Relaxed structures: Fm-3m K2Se(111) on R-3m B6O(0001)

1 cell of K2Se(111) on 1 of B6O(0001), with [1-10] along [11-20]; the film is strained by −0.5% and −0.5% in the plane and +0.5% along its normal. The learned potential PET-MAD placed the film on the substrate, for up to three pairs of terminations. DFT then relaxed up to 6 Å on each side of the interface, with the rest of the substrate held and the rest of the film rigid, and the same atoms of each slab alone.

The interface (48 B, 10 K, 8 O and 5 Se atoms), relaxed in r2SCAN+rVV10:
71
Lattice="5.3727 0 0 -2.6864 4.6529 0 0 0 50.4" pbc="T T F"
B 1.869 1.081 7.469
B 3.5 1.081 7.468
B 2.687 2.494 7.47
O 0.001 3.103 8.215
B -1.255 2.378 8.422
B 1.258 2.377 8.427
B 0 4.554 8.423
B 1.257 0.728 9.084
B 4.118 0.726 9.081
B 2.686 3.203 9.085
O 0 0.001 9.374
B 2.688 0.533 10.117
B 1.805 2.062 10.117
B 3.569 2.062 10.115
B -0.89 2.588 11.424
B 0.89 2.588 11.424
B 0 4.13 11.424
O 0 0 12.255
B 0 1.472 12.482
B -1.412 3.917 12.482
B 1.412 3.917 12.482
B 2.686 0.079 13.128
B 1.412 2.287 13.128
B 3.961 2.287 13.128
O 2.686 1.551 13.355
B 0 2.074 14.186
B -0.89 3.616 14.186
B 0.89 3.616 14.186
B 0 1.028 15.51
B -1.796 4.139 15.51
B 1.796 4.139 15.51
O 2.686 1.551 16.341
B 1.412 0.815 16.568
B 3.961 0.815 16.568
B 2.686 3.023 16.568
B 0 1.63 17.214
B -1.275 3.838 17.214
B 1.275 3.838 17.214
O 0 3.102 17.441
B 0.885 0.516 18.278
B 4.479 0.516 18.26
B 2.682 3.628 18.278
B 1.796 1.042 19.614
B 3.579 1.034 19.58
B 2.681 2.575 19.614
O 0.003 3.099 20.395
B -1.266 2.358 20.645
B 0.01 4.569 20.646
B 1.257 2.375 20.692
B 1.287 0.73 21.324
B 4.106 0.73 21.274
B 2.696 3.171 21.324
O -2.669 4.642 21.556
B 2.731 0.551 22.27
B 3.574 2.01 22.27
B 1.859 2.028 22.41
K -1.692 4.077 24.212
Se 1.039 2.5 24.332
K 3.727 0.948 25.18
K 1.106 2.452 27.555
Se 3.791 0.902 28.542
K -1.582 4.004 29.651
K 3.791 0.902 31.867
Se -1.582 4.004 32.975
K 1.104 2.453 34.083
K -1.582 4.004 36.3
Se 1.104 2.453 37.408
K 3.791 0.902 38.516
K 1.109 2.461 40.703
Se 3.791 0.907 41.845
K -1.584 4.01 42.934

The strained slab of Fm-3m K2Se(111) alone (10 K and 5 Se atoms), relaxed in r2SCAN+rVV10:
15
Lattice="5.3727 0 0 -2.6864 4.6529 0 0 0 33.6" pbc="T T F"
K -1.574 3.985 6.834
Se 1.11 2.43 7.947
K 3.795 0.882 9.086
K 1.107 2.441 11.277
Se 3.791 0.893 12.375
K -1.582 3.995 13.483
K 3.791 0.893 15.7
Se -1.582 3.995 16.808
K 1.104 2.444 17.916
K -1.582 3.995 20.132
Se 1.104 2.444 21.241
K 3.791 0.893 22.349
K 1.109 2.452 24.536
Se 3.791 0.898 25.678
K -1.584 4.001 26.766
